Relaxed crystal structures

CaSiAsP (I212121), relaxed in r2SCAN:
{"group": "I2_12_12_1", "cell": {"a": 6.673, "b": 6.71, "c": 8.175}, "sites": [["Ca", "4c", 0, 0.25, 0.1091], ["Si", "4c", 0, 0.25, 0.6176], ["As", "4a", 0.3201, 0, 0.25], ["P", "4b", 0.25, 0.5792, 0]]}

NaAlSeS (I212121), relaxed in r2SCAN:
{"group": "I2_12_12_1", "cell": {"a": 6.343, "b": 6.505, "c": 9.356}, "sites": [["Na", "4c", 0, 0.25, 0.1026], ["Al", "4c", 0, 0.25, 0.6188], ["Se", "4a", 0.305, 0, 0.25], ["S", "4b", 0.25, 0.5719, 0]]}

MgSiSbP (I212121), relaxed in r2SCAN:
{"group": "I2_12_12_1", "cell": {"a": 5.931, "b": 6.146, "c": 10.974}, "sites": [["Mg", "4c", 0, 0.25, 0.1], ["Si", "4c", 0, 0.25, 0.6121], ["Sb", "4a", 0.2697, 0, 0.25], ["P", "4b", 0.25, 0.5508, 0]]}

CaSiSbP (I212121), relaxed in r2SCAN:
{"group": "I2_12_12_1", "cell": {"a": 6.834, "b": 6.868, "c": 8.928}, "sites": [["Ca", "4c", 0, 0.25, 0.0585], ["Si", "4c", 0, 0.25, 0.6049], ["Sb", "4a", 0.2997, 0, 0.25], ["P", "4b", 0.25, 0.5821, 0]]}

ZnSiSbP (I212121), relaxed in r2SCAN:
{"group": "I2_12_12_1", "cell": {"a": 5.664, "b": 5.748, "c": 11.25}, "sites": [["Zn", "4c", 0, 0.25, 0.1066], ["Si", "4c", 0, 0.25, 0.612], ["Sb", "4a", 0.2504, 0, 0.25], ["P", "4b", 0.25, 0.5226, 0]]}

MgSiSbP (I212121), relaxed in r2SCANh:
{"group": "I2_12_12_1", "cell": {"a": 5.918, "b": 6.137, "c": 10.977}, "sites": [["Mg", "4c", 0, 0.25, 0.1003], ["Si", "4c", 0, 0.25, 0.6124], ["Sb", "4a", 0.2701, 0, 0.25], ["P", "4b", 0.25, 0.5513, 0]]}
